Relaxed structures: amorphous SiO2/HfO2 with an oxide layer of 75% Ra and 25% Po

Each slab has the added oxide between SiO2 below and HfO2 above. Learned potentials melted, quenched and relaxed it. DFT then relaxed only its middle, for up to 12 steps.

A slab (Hf24O106Po2Ra6Si24), relaxed in r2SCAN:
162
Lattice="10.5 0 0 0 10.5 0 0 0 30" pbc="T T F"
O 8.751 1.072 5.19
O 0.899 1.515 5.307
O 9.747 3.645 5.397
O 7.981 8.925 5.467
O 6.188 0.344 5.668
O 3.649 1.097 5.722
O 9.071 6.394 5.674
Si 9.928 2.061 5.778
Si 7.746 10.481 5.907
O 7.373 4.471 6.046
Si 8.949 4.845 6.179
Si 2.13 1.106 6.305
Si 8.864 7.868 6.349
O 10.311 8.581 6.428
Si 5.07 1.144 6.52
O 5.533 2.681 6.686
O 1.906 10.106 6.882
Si 6.373 3.944 7.197
O 9.815 1.931 7.407
O 2.064 2.247 7.439
O 8.029 0.079 7.513
O 5.334 5.141 7.538
Si 0.784 9.171 7.565
O 9.45 4.824 7.736
O 8.181 7.773 7.834
O 4.922 0.519 8.02
Si 9.256 0.728 8.345
O 1.421 7.861 8.251
O 7.304 3.575 8.49
O 10.433 10.126 8.577
O 3.167 4.187 8.687
Si 4.35 5.271 8.806
Si 2.384 2.801 8.902
O 3.718 6.763 8.886
Si 8.563 4.445 9.045
Si 2.617 7.844 9.334
Si 4.127 0.216 9.363
O 3.261 9.336 9.382
Si 8.214 7.434 9.459
O 3.1 1.462 9.562
O 8.079 5.84 9.687
O 8.723 1.158 9.784
O 9.358 3.62 10.146
O 5.181 4.888 10.133
O 9.64 7.894 10.121
O 1.499 3.209 10.218
O 6.962 8.011 10.341
O 5.111 0.154 10.611
O 1.806 7.553 10.698
Si 8.761 2.303 10.97
Si 0.288 7.78 11.274
O 3.037 5.044 11.61
Si 2.141 3.7 11.658
Si 4.693 5.128 11.665
Po 1.603 0.361 11.857
O 10.058 1.757 11.887
O 7.594 2.681 11.909
Si 6.448 7.691 11.89
O 5.197 6.631 11.994
O 0.414 9.192 12.126
O 3.118 2.474 12.173
Si 4.915 10.351 12.197
O 0.001 6.578 12.302
O 5.883 9.09 12.527
O 3.333 9.936 12.498
O 0.942 3.767 12.733
O 5.163 3.974 12.677
O 7.677 7.089 12.745
O 5.25 1.208 12.993
Po 8.952 5.46 13.148
Si 0.084 2.452 13.314
Si 4.408 2.614 13.296
O 1.101 1.149 13.664
O 9.578 3.05 14.343
O 4.108 2.73 14.8
O 9.353 6.107 14.891
Ra 0.84 8.181 14.97
Ra 7.1 2.128 15.377
O 10.47 9.767 16.675
O 7.525 4.095 17.022
O 2.222 8.152 16.972
O 7.901 10.417 17.07
Ra 7.083 6.877 17.466
Si 9.452 0.161 17.564
O 5.841 1.88 17.607
Ra 10.356 4.558 17.578
O 4.891 9.422 17.59
O 9.912 1.7 17.791
O 9.718 7.141 17.829
Ra 3.12 1.709 18.03
Hf 0.603 8.424 18.387
Hf 6.316 0.096 18.49
Hf 3.56 8.225 18.564
Hf 6.971 3.311 18.761
O 4.783 6.639 19.012
O 1.9 6.878 19.001
O 2.12 9.862 18.98
O 9.689 10.008 19.072
O 7.649 1.379 19.483
O 8.96 3.579 19.484
O 7.132 5.284 19.524
O 5.021 3.647 19.628
O 4.832 0.785 19.861
O 6.322 9.066 19.908
Hf 9.61 1.625 20.093
O 1.372 4.567 20.148
O 1.276 1.653 20.165
Hf 5.237 5.475 20.555
O 0.653 8.325 20.612
O 3.444 8.54 20.652
Hf 1.571 6.445 20.896
Hf 1.593 10.134 20.974
Ra 8.57 8.403 21.192
Hf 5.166 2.257 21.342
Hf 8.438 4.553 21.267
Hf 4.955 9.707 21.267
O 6.831 3.348 21.356
Hf 1.469 3.215 21.542
O 9.9 2.987 21.635
O 10.231 0.307 21.658
O 3.394 3.012 21.706
O 3.371 5.932 21.658
O 10.103 5.917 21.697
O 3.289 0.401 21.825
O 6.789 6.043 21.801
O 6.375 0.613 21.865
O 1.471 4.476 23.404
O 4.963 4.468 23.402
O 8.464 4.469 23.399
O 1.464 9.725 23.399
O 4.965 9.72 23.397
O 8.469 9.719 23.398
O 4.966 1.746 23.594
O 8.468 1.746 23.593
O 1.466 1.753 23.59
O 1.468 7.001 23.593
O 4.966 6.995 23.596
O 8.468 6.995 23.594
Hf 3.214 0.634 23.88
Hf 6.716 0.632 23.881
Hf 10.218 0.633 23.883
Hf 3.216 5.882 23.888
Hf 6.716 5.882 23.885
Hf 10.218 5.884 23.884
Hf 1.467 3.219 24.985
Hf 4.965 3.217 24.985
Hf 8.467 3.217 24.983
Hf 1.467 8.471 24.983
Hf 4.967 8.469 24.982
Hf 8.468 8.468 24.982
O 3.215 2.069 25.409
O 6.717 2.069 25.407
O 10.218 2.07 25.411
O 3.217 4.512 25.364
O 6.715 4.51 25.357
O 10.214 4.511 25.355
O 3.217 7.322 25.412
O 6.717 7.32 25.408
O 10.218 7.32 25.41
O 3.215 9.763 25.352
O 6.716 9.761 25.354
O 10.215 9.762 25.358

A slab (Hf24O106Po2Ra6Si24), relaxed in r2SCAN:
162
Lattice="10.5 0 0 0 10.5 0 0 0 31" pbc="T T F"
O 8.5 3.417 5.307
O 6.526 1.433 5.825
Si 7.221 2.867 6.226
O 3.839 0.305 6.395
O 5.876 3.805 6.439
Si 9.366 3.855 6.696
Si 5.399 0.698 6.792
O 9.153 5.465 6.849
O 0.466 3.497 6.916
O 6.089 9.77 7.059
O 1.533 9.385 7.246
Si 2.679 0.043 7.543
O 3.312 3.668 7.54
O 8.234 2.994 7.579
O 7.688 7.738 7.637
O 1.906 1.447 7.775
Si 1.785 3.06 7.841
Si 4.943 3.433 7.75
O 5.182 1.82 7.982
Si 8.811 6.591 7.97
O 10.291 7.312 8.162
Si 6.584 8.789 8.227
Si 1.046 8.331 8.425
O 5.242 8.067 8.849
O 5.672 4.279 8.93
O 2.461 7.602 8.868
O 3.459 9.999 8.889
O 8.081 5.749 9.167
O 1.367 3.552 9.338
O 7.314 9.8 9.275
Si 3.756 8.474 9.42
O 0.505 9.265 9.639
O 9.419 3.753 10.165
Si 5.444 4.357 10.544
Si 8.377 4.925 10.495
Si 0.45 3.509 10.643
Si 7.155 0.035 10.718
O 5.691 0.709 10.743
O 8.374 1.093 10.861
O 8.941 8.235 10.942
O 4.013 8.214 11
O 4.651 3.068 11.099
O 6.987 4.346 11.105
O 4.654 5.659 11.088
Si 10.438 8.84 11.091
O 0.372 2.084 11.395
O 6.624 7.206 11.404
O 0.968 4.748 11.575
O 9.12 5.806 11.633
O 0.758 7.491 11.551
Si 5.015 7.124 11.709
Si 4.891 1.628 11.82
Si 9.623 1.169 11.925
O 10.226 10.158 12.016
Si 0.186 6.066 12.088
Si 7.813 8.055 12.085
O 7.2 9.593 12.106
O 3.469 0.948 12.205
O 5.784 1.755 13.152
O 9.014 1.791 13.304
O 4.935 7.441 13.273
O 1.818 9.522 13.302
Si 2.712 0.417 13.533
O 8.309 7.596 13.604
Po 7.419 3.161 13.669
O 0.088 6.189 13.687
O 1.952 1.541 14.378
O 8.342 4.958 14.367
Si 9.131 6.342 14.431
O 3.671 10.042 14.607
Si 2.399 8.911 14.724
O 4.665 5.312 14.819
Si 4.509 6.874 14.785
O 2.871 7.374 14.845
Ra 6.349 9.995 14.848
O 7.037 2.623 15.478
O 5.191 7.79 15.918
O 9.575 6.532 15.991
O 1.496 9.309 15.997
O 8.346 0.283 16.272
Po 1.441 1.272 16.504
O 1.303 3.447 16.523
Ra 4.485 3.744 16.826
Hf 10.458 4.791 16.937
O 3.283 1.304 17.059
Hf 7.954 1.884 17.353
O 8.973 3.728 17.474
Ra 9.639 9.039 17.515
Ra 3.089 7.817 17.885
O 6.16 1.957 17.959
O 0.688 5.646 18.532
O 1.081 0.159 18.55
O 4.33 5.775 18.671
O 8.689 0.831 18.886
Ra 4.513 0.657 19.538
Ra 8.1 5.572 19.685
O 9.961 3.799 20.336
O 2.683 9.095 20.268
O 2.857 3.908 20.378
O 6.039 4.303 20.442
O 9.735 9.132 20.361
O 6.607 9.616 20.375
Hf 1.056 5.043 20.535
Hf 1.046 10.374 20.511
Hf 4.332 5.405 20.554
Hf 8.306 0.206 20.687
O 2.251 1.272 21.16
O 2.522 6.372 21.195
O 10.35 6.432 21.246
O 4.907 7.21 21.309
O 10.099 1.028 21.482
O 7.713 1.936 21.485
O 7.818 7.168 21.745
O 4.776 1.902 21.825
Hf 9.619 2.901 22.037
Hf 2.995 8.175 21.987
Hf 6.324 8.477 21.998
Hf 2.99 2.805 22.09
Hf 6.265 3.204 22.075
Hf 9.623 8.025 22.077
O 1.045 3.909 22.44
O 1.087 9.096 22.408
O 8.087 4.191 22.582
O 4.48 4.356 22.572
O 4.524 9.412 22.579
O 8.117 9.586 22.57
O 2.803 2.989 24.193
O 6.299 2.993 24.196
O 9.805 2.997 24.191
O 2.804 8.241 24.184
O 6.304 8.245 24.188
O 9.803 8.247 24.192
O 2.805 0.268 24.387
O 6.306 0.272 24.381
O 9.805 0.273 24.378
O 2.803 5.515 24.38
O 6.305 5.52 24.383
O 9.802 5.524 24.39
Hf 1.051 4.405 24.675
Hf 4.554 4.401 24.674
Hf 8.055 4.407 24.677
Hf 1.054 9.655 24.67
Hf 4.556 9.655 24.671
Hf 8.055 9.656 24.671
Hf 2.804 1.738 25.777
Hf 6.305 1.738 25.776
Hf 9.806 1.74 25.773
Hf 2.805 6.989 25.768
Hf 6.305 6.991 25.771
Hf 9.805 6.994 25.777
O 1.05 3.032 26.149
O 8.056 3.032 26.147
O 1.056 8.284 26.143
O 4.553 8.283 26.142
O 8.054 8.285 26.145
O 1.053 0.59 26.199
O 4.557 0.592 26.198
O 8.055 0.59 26.199
O 4.55 3.033 26.153
O 1.056 5.843 26.2
O 4.554 5.842 26.194
O 8.052 5.844 26.205

A slab (Hf24O106Po2Ra6Si24), relaxed in r2SCAN:
162
Lattice="10.5 0 0 0 10.5 0 0 0 30" pbc="T T F"
O 1.021 2.878 5.315
O 8.848 3.365 5.295
O 9.662 0.844 5.445
O 8.934 8.699 5.442
O 3.728 3.622 5.48
O 1.872 5.429 5.502
O 8.555 5.945 5.524
O 5.6 1.878 5.783
Si 10.038 2.383 5.835
O 6.349 4.383 5.777
Si 2.183 3.877 5.91
Si 7.954 4.515 6.041
O 3.03 7.819 6.129
Si 5.149 3.364 6.229
Si 9.135 7.288 6.244
Si 8.817 10.15 6.177
O 4.617 9.996 6.297
O 7.244 10.468 6.294
O 0.26 7.228 6.421
Si 1.817 6.752 6.457
Si 5.798 0.552 6.674
Si 4.233 8.568 6.964
O 5.679 7.827 7.159
O 10.024 2.492 7.463
O 2.139 3.711 7.531
O 8.223 7.359 7.603
O 8.171 4.303 7.656
O 9.385 9.998 7.678
O 4.959 3.397 7.856
O 2.187 6.271 7.968
O 5.723 0.973 8.256
Si 6.803 7.678 8.328
Si 9.48 3.697 8.405
O 0.044 4.913 8.507
O 3.749 8.803 8.478
O 1.15 9.013 8.476
Si 1.66 4.864 8.564
Si 5.284 2.329 9.023
Si 10.202 9.527 8.96
O 6.896 9.039 9.201
O 6.345 6.472 9.285
Si 2.48 8.755 9.506
O 9.167 3.139 9.867
O 9.318 8.449 9.882
O 10.391 0.248 10.002
O 4.033 2.062 10.02
O 6.441 2.952 9.968
O 2.477 4.81 9.958
O 2.143 7.376 10.333
Si 7.853 8.893 10.504
O 2.873 9.7 10.78
Si 2.885 6.078 10.919
Si 6.078 6.514 10.88
O 4.459 6.423 11.088
O 8.126 10.264 11.311
O 7.069 7.748 11.408
Si 9.736 0.205 11.507
Si 9.372 3.119 11.47
Si 6.513 3.587 11.457
O 6.665 5.178 11.502
Si 3.861 2.254 11.625
O 0.022 4.226 11.778
O 2.45 2.967 11.927
O 9.941 1.727 12.022
O 5.119 3.158 12.197
O 7.9 3.153 12.154
O 2.234 5.585 12.348
Si 3.483 9.783 12.334
O 3.901 0.869 12.428
Si 1.462 4.105 12.542
O 10.402 9.779 12.569
O 4.732 8.837 12.678
O 2.367 9.544 13.504
Ra 0.026 7.634 13.944
O 1.272 3.778 14.072
O 6.192 6.609 14.138
Po 6.384 8.58 14.166
Po 1.294 0.706 14.306
O 9.138 5.135 14.399
Ra 3.756 5.213 15.103
O 0.179 10.016 15.425
O 8.089 7.852 15.589
O 2.681 0.792 15.702
Hf 0.048 4.452 15.705
Hf 7.78 5.876 15.663
O 1.235 5.98 15.752
O 5.549 8.909 15.929
O 7.904 0.333 16.237
O 0.307 2.436 16.355
O 6.125 5.104 16.5
O 3.545 3.213 16.566
O 9.097 5.103 16.956
Ra 2.563 8.746 16.96
Hf 9.761 0.627 17.17
Ra 5.927 2.207 17.242
Hf 7.395 9.194 17.291
Hf 2.27 2.007 17.463
O 9.237 9.308 17.947
O 1.054 0.389 18.042
O 4.13 6.904 18.262
Hf 5.7 5.757 18.393
O 3.682 0.943 18.547
O 7.027 7.361 18.505
O 6.596 10.453 18.643
O 8.936 1.476 18.828
O 1.698 3.496 18.811
O 7.092 4.256 19.02
O 4.637 4.07 19.342
O 1.937 7.913 19.259
Ra 9.678 4.367 19.661
Hf 7.617 0.806 20.154
Hf 2.931 3.967 20.233
Hf 3.574 7.567 20.221
O 5.244 8.938 20.301
Ra 0.338 9.551 20.349
Hf 4.257 0.437 20.386
O 5.808 1.835 20.381
O 5.503 6.175 20.471
Hf 6.902 7.667 20.554
Hf 6.323 3.903 20.742
O 8.023 9.424 20.933
O 3.072 2.17 21.023
O 8.007 2.652 21.043
O 2.773 5.819 20.991
O 7.977 5.962 21.031
O 2.938 9.514 21.035
O 4.345 0.647 22.649
O 9.592 0.644 22.629
O 4.343 4.145 22.648
O 9.593 4.139 22.633
O 4.346 7.641 22.647
O 9.593 7.644 22.631
O 1.817 0.643 22.836
O 7.064 0.64 22.832
O 1.818 4.139 22.838
O 7.064 4.141 22.826
O 1.819 7.644 22.837
O 7.064 7.64 22.823
Hf 2.935 2.391 23.134
Hf 8.181 2.391 23.111
Hf 2.936 5.892 23.131
Hf 8.183 5.891 23.111
Hf 2.933 9.394 23.13
Hf 8.181 9.39 23.11
Hf 0.34 0.64 24.219
Hf 5.6 0.639 24.23
Hf 0.344 4.138 24.221
Hf 5.6 4.14 24.227
Hf 0.344 7.642 24.218
Hf 5.602 7.638 24.226
O 4.306 2.395 24.607
O 6.748 2.392 24.644
O 9.55 2.39 24.586
O 1.491 5.891 24.648
O 4.304 5.892 24.607
O 6.749 5.891 24.642
O 9.551 5.892 24.585
O 4.304 9.394 24.602
O 6.748 9.385 24.644
O 9.548 9.396 24.584
O 1.492 2.388 24.655
O 1.49 9.391 24.651

A slab (Hf24O106Po2Ra6Si24), relaxed in r2SCAN:
162
Lattice="10.5 0 0 0 10.5 0 0 0 30" pbc="T T F"
O 0.058 4.29 5.12
O 0.013 8.662 5.112
O 9.067 2.102 5.229
O 8.322 10.027 5.191
O 1.52 6.485 5.363
O 8.272 7.332 5.386
O 6.614 1.457 5.51
O 2.605 4.09 5.486
O 2.578 8.879 5.452
O 8.034 4.657 5.583
Si 9.26 3.594 5.789
Si 1.286 8.006 5.841
Si 9.034 8.709 5.762
Si 8.101 0.973 5.865
Si 1.323 4.971 5.86
O 4.821 10.1 5.876
O 4.25 2.17 5.97
O 4.728 7.453 6.006
O 4.949 4.838 6.308
Si 3.943 8.838 6.302
Si 5.319 1.043 6.365
Si 3.852 3.66 6.398
Si 8.076 6.075 6.39
Si 5.199 6.271 7.012
O 6.773 6.34 7.274
O 9.481 3.463 7.407
O 9.126 8.83 7.386
O 8.233 0.871 7.488
O 1.112 4.947 7.488
O 9.29 6.03 7.471
O 1.049 8.034 7.453
O 3.565 8.89 7.881
O 5.707 0.946 7.956
O 3.523 3.583 7.958
Si 10.117 4.784 8.111
Si 10.39 8.672 8.389
O 4.507 6.543 8.46
Si 7.152 0.854 8.707
O 1.491 1.993 8.735
O 0.338 10.098 8.983
Si 3.806 7.844 9.133
Si 2.475 3.258 9.178
O 7.388 2.271 9.484
O 9.991 7.658 9.576
O 9.987 4.663 9.675
Si 1.107 0.771 9.758
O 2.008 4.658 9.807
O 7.591 10.216 9.761
O 2.521 7.273 9.931
O 2.574 0.19 10.236
Po 5.863 3.406 10.187
O 7.411 4.75 10.234
O 7.346 7.572 10.244
O 4.831 8.415 10.259
O 3.234 2.661 10.506
O 5.281 1.307 10.747
Si 8.89 7.535 10.744
Si 2.414 5.877 10.824
Si 8.892 4.696 10.867
Si 3.68 1.147 10.984
O 0.196 1.349 10.962
Si 6.083 7.982 11.194
O 3.93 5.427 11.304
Si 7.886 10.065 11.368
O 9.114 6.167 11.585
O 9.068 8.924 11.614
O 9.19 3.434 11.808
O 6.546 9.353 11.993
O 8.335 0.93 12.078
O 1.5 6.031 12.091
Si 9.686 1.901 12.169
O 5.798 3.933 12.193
O 5.853 6.784 12.248
O 3.44 0.821 12.543
Si 5.032 5.384 12.518
O 10.386 1.933 13.568
Ra 1.814 3.833 13.742
Ra 0.962 8.235 13.665
Po 5.082 1.035 13.787
O 4.515 5.334 14.012
O 4.113 2.451 14.687
O 4.667 9.941 14.817
O 2.621 6.855 15.438
O 1.921 9.772 15.558
O 0.531 4.585 15.863
Hf 4.41 5.826 16.036
O 10.485 7.599 16.107
O 9.293 10.27 16.154
Hf 3.598 8.959 16.409
Ra 9.373 2.416 16.504
O 5.108 7.579 16.458
O 6.002 4.93 16.813
Hf 1.218 6.142 16.801
Hf 0.4 9.584 16.897
Ra 3.276 2.028 17.156
Ra 7.801 7.965 17.154
O 3.025 5.078 17.346
O 4.263 10.168 17.694
O 1.03 0.807 17.856
O 2.252 8.159 17.896
O 7.425 2.915 18.305
O 10.172 8.733 18.611
Hf 6.267 4.646 18.766
O 0.802 5.969 18.926
O 4.534 3.278 19.039
O 1.585 3.263 19.188
O 7.92 5.838 19.165
O 4.727 5.868 19.316
O 9.447 0.911 19.545
Hf 2.911 4.97 19.534
O 7.578 9.011 19.582
Hf 1.335 8.022 19.72
Hf 0.999 1.46 19.754
Ra 4.955 8.755 19.966
Hf 7.915 2.145 20.053
Hf 9.257 9.421 20.332
O 2.967 1.163 20.445
Hf 9.496 5.637 20.378
O 6.178 0.975 20.569
O 9.154 3.691 20.572
O 1.04 9.928 20.602
Hf 4.541 2.283 20.711
O 6.467 3.643 20.745
O 10.215 7.548 20.817
O 2.417 6.749 20.908
O 3.17 3.875 21.225
O 8.516 1.333 21.958
O 0.655 1.87 21.998
O 0.377 5.158 22.159
O 3.556 9.542 22.164
O 8.585 6.217 22.296
O 5.169 5.431 22.412
O 8.758 9.048 22.352
O 6.073 8.806 22.493
Hf 1.962 0.255 22.693
Hf 1.676 3.6 22.658
Hf 6.66 3.913 22.679
Hf 7.102 0.151 22.761
O 5.966 1.991 22.834
Hf 1.568 6.862 22.915
O 1.11 8.831 23.029
O 2.989 2.151 23.185
Hf 7.24 7.335 23.441
Hf 9.66 1.836 23.603
O 8.293 3.332 23.725
O 2.604 5.057 23.664
Hf 9.449 5.144 23.821
Hf 4.448 8.971 23.896
O 7.17 5.407 24.127
O 3.152 7.385 24.122
Hf 9.833 9.115 24.062
O 0.481 0.387 24.214
O 0.256 3.525 24.246
Hf 4.458 5.644 24.227
O 8.482 0.293 24.269
Hf 4.575 1.742 24.266
O 0.032 6.804 24.307
O 3.253 0.034 24.426
O 5.766 0.052 24.387
O 4.906 3.692 24.741
O 5.537 7.357 24.66
O 8.299 8.093 24.834

A slab (Hf24O106Po2Ra6Si24), relaxed in r2SCAN:
162
Lattice="10.5 0 0 0 10.5 0 0 0 30" pbc="T T F"
O 4.976 3.59 5.329
O 7.311 4.863 5.38
O 5.118 6.359 5.389
O 6.064 8.851 5.441
O 5.819 0.955 5.53
O 8.697 2.614 5.635
O 8.28 0.032 5.662
O 0.345 1.408 5.708
O 3.318 1.573 5.807
Si 5.746 4.946 5.845
O 3.46 8.271 6.044
Si 4.845 2.131 6.081
O 9.864 5.05 6.138
Si 5.002 7.804 6.119
Si 6.719 10.214 6.066
Si 9.296 1.217 6.211
Si 8.514 4.124 6.193
Si 1.825 1.175 6.385
O 1.703 10.051 6.391
O 1.164 7.209 6.596
Si 2.095 8.552 6.871
Si 0.31 5.913 7.17
O 5.679 4.941 7.478
O 5.481 2.404 7.591
O 1.847 2.175 7.673
O 7.958 3.794 7.689
O 5.318 7.782 7.719
O 6.62 9.999 7.703
O 9.252 0.925 7.841
O 1.253 4.799 7.902
Si 6.4 3.652 8.162
O 9.771 6.56 8.195
O 2.117 8.838 8.469
Si 1.799 3.466 8.652
Si 5.643 9.071 8.652
O 8.858 8.914 8.87
O 4.357 10.012 8.97
Si 8.907 0.037 9.144
O 3.192 3.981 9.307
Si 9.445 7.502 9.425
Si 2.959 9.559 9.675
O 0.889 2.732 9.791
O 6.525 3.67 9.797
O 10.197 0.268 10.095
O 7.649 0.521 10.062
O 6.212 8.95 10.168
O 2.22 0.379 10.296
O 8.269 6.827 10.289
O 0.288 7.469 10.374
Si 0.884 1.291 10.526
O 3.3 8.476 10.822
Si 3.109 4.509 10.858
O 1.528 4.987 11.003
Si 6.429 10.382 10.979
O 5.167 0.886 11.142
O 3.904 5.881 11.231
Si 7.171 3.637 11.313
O 8.624 2.898 11.392
Si 0.761 6.337 11.495
O 3.601 3.204 11.688
Si 8.342 6.386 11.848
Si 3.39 7.296 11.942
O 7.335 5.133 11.984
O 0.523 1.679 12.06
Si 4.721 2.098 12.222
O 9.873 5.927 12.191
O 6.136 2.923 12.319
O 1.834 7.08 12.44
O 6.976 10.039 12.484
Si 9.612 2.369 12.618
Po 9.001 9.581 12.674
O 8.005 7.607 12.826
O 4.278 7.654 13.198
O 8.898 1.097 13.366
O 4.28 1.484 13.603
O 9.944 3.605 13.564
Po 5.762 6.608 14.422
O 9.697 9.135 14.45
O 4.905 4.929 14.952
Ra 6.379 0.738 15.115
Hf 9.408 4.452 15.315
O 7.801 3.175 15.431
Ra 2.334 1.407 15.626
O 10.287 6.193 15.938
O 7.157 5.887 15.964
O 4.976 7.594 16.066
O 0.118 3.166 16.171
O 1.736 9.344 16.347
Hf 10.179 9.149 16.452
O 4.351 0.03 16.699
O 9.534 0.445 16.674
O 4.661 3.003 16.671
Hf 6.325 3.955 16.704
Ra 2.725 4.981 16.743
O 8.351 8.218 16.891
Hf 3.62 8.815 17.182
Hf 9.087 2.287 17.336
O 8.84 4.461 17.479
Hf 6.792 7.117 17.583
O 7.126 2.345 17.797
Hf 9.817 6.282 17.875
O 2.464 7.311 18.036
O 5.819 5.299 18.3
O 0.005 8.283 18.398
O 1.982 1.679 18.525
O 5.515 8.387 18.468
O 0.667 5.208 18.771
O 8.175 6.65 18.998
Ra 4.691 1.601 19.12
O 9.596 1.853 19.204
O 3.279 9.46 19.299
O 3.337 4.33 19.483
Hf 1.639 8.275 19.632
Hf 0.872 1.56 20.002
Hf 4.962 5.234 20.198
Ra 8.508 9.233 20.172
Ra 8.455 4.135 20.322
Hf 1.8 5.19 20.383
Hf 4.773 8.535 20.368
O 3.313 6.831 20.484
O 0.799 10.129 20.624
O 5.903 3.622 20.793
O 0.716 6.909 20.826
O 5.976 6.915 20.831
O 5.899 10.107 20.796
O 0.907 3.422 20.877
O 4.549 1.617 22.48
O 9.8 1.613 22.48
O 4.551 5.11 22.475
O 9.799 5.115 22.475
O 4.549 8.626 22.473
O 9.797 8.625 22.471
O 1.824 1.615 22.679
O 7.075 1.612 22.669
O 1.821 5.112 22.672
O 7.073 5.108 22.676
O 1.822 8.616 22.669
O 7.071 8.611 22.672
Hf 0.708 3.361 22.967
Hf 5.956 3.358 22.966
Hf 0.709 6.865 22.959
Hf 5.962 6.86 22.962
Hf 0.706 10.365 22.964
Hf 5.956 10.362 22.961
Hf 3.293 1.613 24.066
Hf 8.539 1.609 24.062
Hf 3.294 5.112 24.058
Hf 8.544 5.109 24.061
Hf 3.293 8.617 24.056
Hf 8.544 8.614 24.058
O 4.584 3.364 24.439
O 9.832 3.364 24.435
O 4.586 6.866 24.428
O 9.836 6.866 24.428
O 4.582 10.365 24.435
O 9.831 10.361 24.436
O 2.143 3.366 24.493
O 7.392 3.357 24.491
O 2.147 6.865 24.481
O 7.397 6.86 24.487
O 2.14 10.362 24.49
O 7.389 10.362 24.487

A slab (Hf24O106Po2Ra6Si24), relaxed in r2SCAN:
162
Lattice="10.5 0 0 0 10.5 0 0 0 31" pbc="T T F"
O 4.485 0.013 5.242
O 4.401 7.62 5.305
O 4.502 2.638 5.789
Si 3.951 9.093 5.841
O 2.312 8.982 5.882
O 3.802 5.15 5.984
Si 5.057 1.201 6.239
O 6.688 1.162 6.404
O 2.048 3.235 6.617
Si 3.596 3.694 6.633
Si 4.222 6.594 6.586
O 0.42 6.954 7.019
Si 1.615 8.083 7.092
O 10.227 4.294 7.242
O 8.996 0.065 7.291
O 5.656 6.439 7.328
O 4.698 9.013 7.305
O 8.428 6.353 7.518
O 2.917 7.122 7.5
Si 7.608 0.792 7.72
Si 0.862 3.185 7.717
O 4.47 0.941 7.756
Si 9.959 5.845 7.758
O 0.477 1.61 7.9
O 0.916 9.347 7.892
Si 10.395 0.1 8.153
O 4.059 3.789 8.18
Si 6.963 6.134 8.22
O 6.933 4.547 8.511
Si 5.059 10.08 8.453
O 8.03 2.126 8.592
O 6.671 10.283 8.619
O 1.39 3.783 9.143
Si 7.211 3.253 9.384
O 10.241 5.811 9.354
O 6.93 7.02 9.561
Si 4.31 3.172 9.686
O 4.107 9.915 9.722
O 10.025 10.343 9.726
O 5.822 2.559 9.778
O 3.487 1.88 10.21
Si 0.848 4.939 10.184
O 7.986 3.736 10.698
O 2.01 5.928 10.683
O 0.998 8.274 10.704
O 4.237 4.339 10.816
Si 3.534 0.413 10.899
Si 10.197 9.206 10.871
Si 7.465 7.473 11.01
O 8.832 8.332 10.962
O 3.649 7.866 11.275
O 2.021 0.297 11.437
O 0.15 4.331 11.485
Si 2.115 7.343 11.476
O 6.309 8.413 11.637
O 7.8 6.149 11.914
Si 7.646 4.535 12.065
O 4.488 10.26 12.102
Si 4.773 8.595 12.207
O 10.309 9.963 12.326
Si 4.517 4.133 12.436
O 0.164 1.986 12.522
O 6.175 4.198 12.603
Si 0.979 0.595 12.659
O 4.112 2.671 12.917
Si 10.315 3.547 12.866
O 8.675 3.832 13.107
O 1.838 7.313 13.064
O 3.862 5.239 13.416
Ra 6.32 1.262 13.492
O 4.749 8.049 13.692
O 1.687 0.413 14.072
O 0.464 4.04 14.195
Po 9.42 8.577 14.411
Hf 3.199 6.851 14.526
O 8.351 10.217 14.731
Ra 2.693 3.143 15.097
O 4.625 1.021 15.654
O 3.049 8.545 15.652
O 1.814 6.043 15.761
O 0.286 9.06 15.792
O 8.738 7.48 15.896
O 7.061 1.967 15.997
Po 2.036 10.203 16.144
Ra 9.093 4.828 16.193
O 0.232 1.265 16.486
Hf 8.778 0.919 16.648
O 4.212 6.409 16.63
Si 5.534 1.894 16.675
O 4.853 3.379 16.802
O 6.807 5.659 17.042
Ra 6.212 8.317 17.013
Hf 2.381 6.812 17.516
O 8.466 9.734 17.51
O 1.695 8.833 17.796
Hf 5.263 5.05 17.897
Hf 9.998 8.441 17.905
O 5.612 1.269 18.154
O 8.597 1.871 18.317
O 0.406 6.585 18.266
O 2.849 5.243 18.734
O 9.323 4.308 18.786
Ra 1.035 2.695 18.857
O 8.631 7.529 19.077
O 2.975 0.467 19.178
O 6.217 3.931 19.422
O 0.017 9.631 19.399
O 5.466 6.485 19.534
O 3.229 7.722 19.546
O 5.752 9.492 19.633
Hf 4.82 0.75 19.898
Hf 8.06 2.937 19.888
Hf 9.529 5.943 19.893
Hf 1.924 9.372 20.008
Ra 8.219 9.86 20.635
Hf 2.58 5.996 20.656
O 0.699 5.194 20.838
Hf 4.972 8.085 20.813
O 6.713 1.589 20.893
O 9.565 1.983 20.907
O 8.142 4.771 20.959
Hf 6.1 5.248 21.012
O 1.748 2.756 21.247
O 4.093 4.623 21.16
O 1.298 7.739 21.197
O 3.89 9.676 21.548
O 4.318 1.735 21.628
O 6.624 7.379 21.732
O 1.333 10.373 21.665
O 9.437 6.876 21.969
O 3.764 6.974 22.168
Hf 0.468 1.65 22.338
Hf 3.224 3.252 22.526
Hf 0.133 8.542 22.815
Hf 5.923 1.563 22.906
Hf 0.143 5.16 22.873
O 6.577 5.224 22.978
O 6.715 10.03 22.993
O 2.17 4.9 23.138
O 10.263 3.233 23.419
Hf 3.073 10.309 23.373
O 10.222 0.066 23.515
O 2.321 1.737 23.545
Hf 7.936 6.852 23.454
O 4.955 3.361 23.647
O 7.743 1.94 23.71
O 1.788 8.864 23.676
O 0.701 6.775 23.924
Hf 2.793 6.933 23.928
O 8.878 8.531 24.071
O 4.79 0.551 24.197
O 8.999 5.274 24.16
Hf 8.511 0.19 24.631
O 3.91 8.665 24.628
Hf 5.829 9.116 24.61
Hf 5.597 5.074 24.67
Hf 8.636 3.317 24.845
O 6.395 7.144 24.78
O 3.843 5.805 25.172
O 6.981 4.075 25.644
O 9.234 1.661 25.75
O 7.069 9.998 25.8
